Relaxed structures from a DFT study of Ir(acac)(CO)2 adsorbed on Ir(111) precovered with 3.7 NH per nm²

They can include metastable forms and reference structures, such as a clean host or a free molecule. Learned potentials proposed many of the starting structures, and made any amorphous part.

A slab (C7H13Ir151N6O4), relaxed in rev-vdW-DF2 with the first 100 atoms held:
181
Lattice="13.643 0 0 -6.8215 11.8152 0 0 0 30" pbc="T T F"
Ir 1.364 0.788 6
Ir 4.093 0.788 6
Ir 6.822 0.788 6
Ir 9.55 0.788 6
Ir 12.279 0.788 6
Ir 0 3.151 6
Ir 2.729 3.151 6
Ir 5.457 3.151 6
Ir 8.186 3.151 6
Ir 10.914 3.151 6
Ir -1.364 5.514 6
Ir 1.364 5.514 6
Ir 4.093 5.514 6
Ir 6.822 5.514 6
Ir 9.55 5.514 6
Ir -2.729 7.877 6
Ir 0 7.877 6
Ir 2.729 7.877 6
Ir 5.457 7.877 6
Ir 8.186 7.877 6
Ir -4.093 10.24 6
Ir -1.364 10.24 6
Ir 1.364 10.24 6
Ir 4.093 10.24 6
Ir 6.822 10.24 6
Ir 0 0 8.228
Ir 2.729 0 8.228
Ir 5.457 0 8.228
Ir 8.186 0 8.228
Ir 10.914 0 8.228
Ir -1.364 2.363 8.228
Ir 1.364 2.363 8.228
Ir 4.093 2.363 8.228
Ir 6.822 2.363 8.228
Ir 9.55 2.363 8.228
Ir -2.729 4.726 8.228
Ir 0 4.726 8.228
Ir 2.729 4.726 8.228
Ir 5.457 4.726 8.228
Ir 8.186 4.726 8.228
Ir -4.093 7.089 8.228
Ir -1.364 7.089 8.228
Ir 1.364 7.089 8.228
Ir 4.093 7.089 8.228
Ir 6.822 7.089 8.228
Ir -5.457 9.452 8.228
Ir -2.729 9.452 8.228
Ir 0 9.452 8.228
Ir 2.729 9.452 8.228
Ir 5.457 9.452 8.228
Ir 0 1.575 10.456
Ir 2.729 1.575 10.456
Ir 5.457 1.575 10.456
Ir 8.186 1.575 10.456
Ir 10.914 1.575 10.456
Ir -1.364 3.938 10.456
Ir 1.364 3.938 10.456
Ir 4.093 3.938 10.456
Ir 6.822 3.938 10.456
Ir 9.55 3.938 10.456
Ir -2.729 6.301 10.456
Ir 0 6.301 10.456
Ir 2.729 6.301 10.456
Ir 5.457 6.301 10.456
Ir 8.186 6.301 10.456
Ir -4.093 8.664 10.456
Ir -1.364 8.664 10.456
Ir 1.364 8.664 10.456
Ir 4.093 8.664 10.456
Ir 6.822 8.664 10.456
Ir -5.457 11.028 10.456
Ir -2.729 11.028 10.456
Ir 0 11.028 10.456
Ir 2.729 11.028 10.456
Ir 5.457 11.028 10.456
Ir 1.364 0.788 12.684
Ir 4.093 0.788 12.684
Ir 6.822 0.788 12.684
Ir 9.55 0.788 12.684
Ir 12.279 0.788 12.684
Ir 0 3.151 12.684
Ir 2.729 3.151 12.684
Ir 5.457 3.151 12.684
Ir 8.186 3.151 12.684
Ir 10.914 3.151 12.684
Ir -1.364 5.514 12.684
Ir 1.364 5.514 12.684
Ir 4.093 5.514 12.684
Ir 6.822 5.514 12.684
Ir 9.55 5.514 12.684
Ir -2.729 7.877 12.684
Ir 0 7.877 12.684
Ir 2.729 7.877 12.684
Ir 5.457 7.877 12.684
Ir 8.186 7.877 12.684
Ir -4.093 10.24 12.684
Ir -1.364 10.24 12.684
Ir 1.364 10.24 12.684
Ir 4.093 10.24 12.684
Ir 6.822 10.24 12.684
Ir 2.731 0.003 14.905
Ir 5.456 0.002 14.863
Ir 8.188 0.004 14.909
Ir 10.911 0.002 14.87
Ir 13.638 0 14.899
Ir 1.366 2.362 14.884
Ir 4.093 2.355 14.925
Ir 6.808 2.361 14.912
Ir 9.555 2.366 14.907
Ir 12.277 2.353 14.908
Ir 0.004 4.733 14.908
Ir 2.737 4.727 14.914
Ir 5.46 4.728 14.861
Ir 8.183 4.729 14.906
Ir 10.91 4.727 14.89
Ir -4.094 7.089 14.897
Ir -1.365 7.079 14.9
Ir 1.364 7.089 14.869
Ir 4.093 7.082 14.908
Ir 6.828 7.079 14.913
Ir -5.459 9.453 14.893
Ir -2.723 9.459 14.899
Ir 0.001 9.451 14.909
Ir 2.73 9.451 14.907
Ir 5.455 9.456 14.896
Ir 5.445 1.568 17.127
Ir 8.192 1.629 17.065
Ir 10.923 1.633 17.142
Ir -1.321 3.911 17.08
Ir 1.366 3.958 17.075
Ir 2.732 6.301 17.147
Ir -1.41 8.632 17.058
Ir 4.134 8.646 17.066
Ir -4.1 8.729 17.079
Ir 6.827 8.671 17.072
Ir -0.022 1.61 17.16
Ir 2.726 1.61 17.186
Ir 4.043 3.916 17.154
Ir 6.831 3.903 17.16
Ir 9.544 3.916 17.167
Ir -2.692 6.321 17.181
Ir -0.06 6.275 17.161
Ir 8.192 6.349 17.169
Ir 5.46 6.353 17.156
Ir 1.363 8.716 17.176
Ir -5.462 10.998 17.162
Ir -2.73 10.99 17.164
Ir 0.059 10.998 17.175
Ir 2.68 11.002 17.176
Ir 5.467 10.991 17.163
N 10.902 0.018 18.357
N 1.325 0.789 18.383
N 5.45 4.732 18.357
N 9.56 5.52 18.398
N 1.338 7.091 18.368
N -1.335 11.801 18.366
H 10.898 0.039 19.381
H 1.305 0.743 19.41
H 5.471 4.716 19.382
H 9.561 5.494 19.421
H 1.341 7.072 19.392
H -1.362 11.796 19.397
H -1.322 9.05 19.743
H 6.745 10.163 20.014
C -1.53 9.158 20.831
H -4.138 8.638 20.916
C -3.969 9.709 21.014
C 7.171 9.942 21.011
C -2.64 10.145 21.006
C 4.833 2.368 21.144
O 5.727 3.106 21.115
H 7.18 8.853 21.135
C -5.097 10.529 21.086
O -2.261 11.384 21.092
O 1.753 0.008 21.188
Ir 3.385 1.235 21.18
C 2.305 2.731 21.234
H -1.803 8.164 21.208
O 1.624 3.664 21.257
H -0.613 9.517 21.314
H 6.522 10.407 21.766

A slab (H6Ir150N6), relaxed in rev-vdW-DF2 with the first 100 atoms held:
162
Lattice="13.643 0 0 -6.8215 11.8152 0 0 0 30" pbc="T T F"
Ir 1.364 0.788 6
Ir 4.093 0.788 6
Ir 6.821 0.788 6
Ir 9.55 0.788 6
Ir 12.279 0.788 6
Ir 0 3.151 6
Ir 2.729 3.151 6
Ir 5.457 3.151 6
Ir 8.186 3.151 6
Ir 10.914 3.151 6
Ir -1.364 5.514 6
Ir 1.364 5.514 6
Ir 4.093 5.514 6
Ir 6.822 5.514 6
Ir 9.55 5.514 6
Ir -2.729 7.877 6
Ir 0 7.877 6
Ir 2.729 7.877 6
Ir 5.457 7.877 6
Ir 8.186 7.877 6
Ir -4.093 10.24 6
Ir -1.364 10.24 6
Ir 1.364 10.24 6
Ir 4.093 10.24 6
Ir 6.822 10.24 6
Ir 0 0 8.228
Ir 2.729 0 8.228
Ir 5.457 0 8.228
Ir 8.186 0 8.228
Ir 10.914 0 8.228
Ir -1.364 2.363 8.228
Ir 1.364 2.363 8.228
Ir 4.093 2.363 8.228
Ir 6.822 2.363 8.228
Ir 9.55 2.363 8.228
Ir -2.729 4.726 8.228
Ir 0 4.726 8.228
Ir 2.729 4.726 8.228
Ir 5.457 4.726 8.228
Ir 8.186 4.726 8.228
Ir -4.093 7.089 8.228
Ir -1.364 7.089 8.228
Ir 1.364 7.089 8.228
Ir 4.093 7.089 8.228
Ir 6.821 7.089 8.228
Ir -5.457 9.452 8.228
Ir -2.729 9.452 8.228
Ir 0 9.452 8.228
Ir 2.729 9.452 8.228
Ir 5.457 9.452 8.228
Ir 0 1.575 10.456
Ir 2.729 1.575 10.456
Ir 5.457 1.575 10.456
Ir 8.186 1.575 10.456
Ir 10.914 1.575 10.456
Ir -1.364 3.938 10.456
Ir 1.364 3.938 10.456
Ir 4.093 3.938 10.456
Ir 6.822 3.938 10.456
Ir 9.55 3.938 10.456
Ir -2.729 6.301 10.456
Ir 0 6.301 10.456
Ir 2.729 6.301 10.456
Ir 5.457 6.301 10.456
Ir 8.186 6.301 10.456
Ir -4.093 8.665 10.456
Ir -1.364 8.665 10.456
Ir 1.364 8.665 10.456
Ir 4.093 8.665 10.456
Ir 6.821 8.665 10.456
Ir -5.457 11.027 10.456
Ir -2.729 11.027 10.456
Ir 0 11.027 10.456
Ir 2.729 11.027 10.456
Ir 5.457 11.027 10.456
Ir 1.364 0.788 12.684
Ir 4.093 0.788 12.684
Ir 6.821 0.788 12.684
Ir 9.55 0.788 12.684
Ir 12.279 0.788 12.684
Ir 0 3.151 12.684
Ir 2.729 3.151 12.684
Ir 5.457 3.151 12.684
Ir 8.186 3.151 12.684
Ir 10.914 3.151 12.684
Ir -1.364 5.514 12.684
Ir 1.364 5.514 12.684
Ir 4.093 5.514 12.684
Ir 6.822 5.514 12.684
Ir 9.55 5.514 12.684
Ir -2.729 7.877 12.684
Ir 0 7.877 12.684
Ir 2.729 7.877 12.684
Ir 5.457 7.877 12.684
Ir 8.186 7.877 12.684
Ir -4.093 10.24 12.684
Ir -1.364 10.24 12.684
Ir 1.364 10.24 12.684
Ir 4.093 10.24 12.684
Ir 6.822 10.24 12.684
Ir 0.002 0.004 14.898
Ir 2.735 0.011 14.907
Ir 5.458 -0.001 14.912
Ir -1.359 2.364 14.888
Ir 1.369 2.374 14.928
Ir 4.088 2.366 14.859
Ir 6.812 2.367 14.903
Ir 9.546 2.365 14.899
Ir -2.722 4.723 14.904
Ir -0.003 4.729 14.88
Ir 2.722 4.722 14.946
Ir 5.447 4.727 14.923
Ir 8.187 4.737 14.891
Ir -4.091 7.088 14.894
Ir -1.35 7.093 14.92
Ir 1.368 7.088 14.92
Ir 4.088 7.085 14.884
Ir 6.819 7.087 14.908
Ir -5.456 9.45 14.893
Ir -2.725 9.442 14.903
Ir 0 9.449 14.862
Ir 2.735 9.444 14.917
Ir 5.464 9.439 14.91
Ir 1.361 11.807 14.895
Ir 4.097 11.814 14.887
Ir 8.185 1.571 17.082
Ir 10.869 1.551 17.08
Ir 4.123 3.894 17.129
Ir 9.547 3.947 17.066
Ir 6.87 3.974 17.071
Ir -2.678 6.261 17.079
Ir 1.365 8.712 17.131
Ir 4.106 8.717 17.143
Ir -2.766 10.994 17.06
Ir 2.772 11.049 17.07
Ir 5.466 11.029 17.07
Ir -5.464 11.082 17.075
Ir -0.017 1.522 17.151
Ir 2.735 1.542 17.161
Ir 5.521 1.548 17.177
Ir -1.459 3.914 17.185
Ir -0.032 6.313 17.153
Ir 2.741 6.318 17.209
Ir 5.471 6.265 17.151
Ir 8.194 6.265 17.177
Ir -1.415 8.639 17.151
Ir -4.054 8.681 17.174
Ir 6.837 8.711 17.16
Ir 0.004 11.09 17.166
Ir 1.358 3.918 17.283
N 4.127 2.325 18.398
N -0.113 3.071 18.416
N 1.318 5.581 18.444
N 4.175 7.147 18.407
N 8.204 7.879 18.393
N -0.032 9.475 18.368
H 4.135 2.321 19.423
H -0.14 3.037 19.44
H 4.194 7.17 19.431
H 8.212 7.875 19.417
H -0.043 9.488 19.392
H 1.31 5.604 19.469
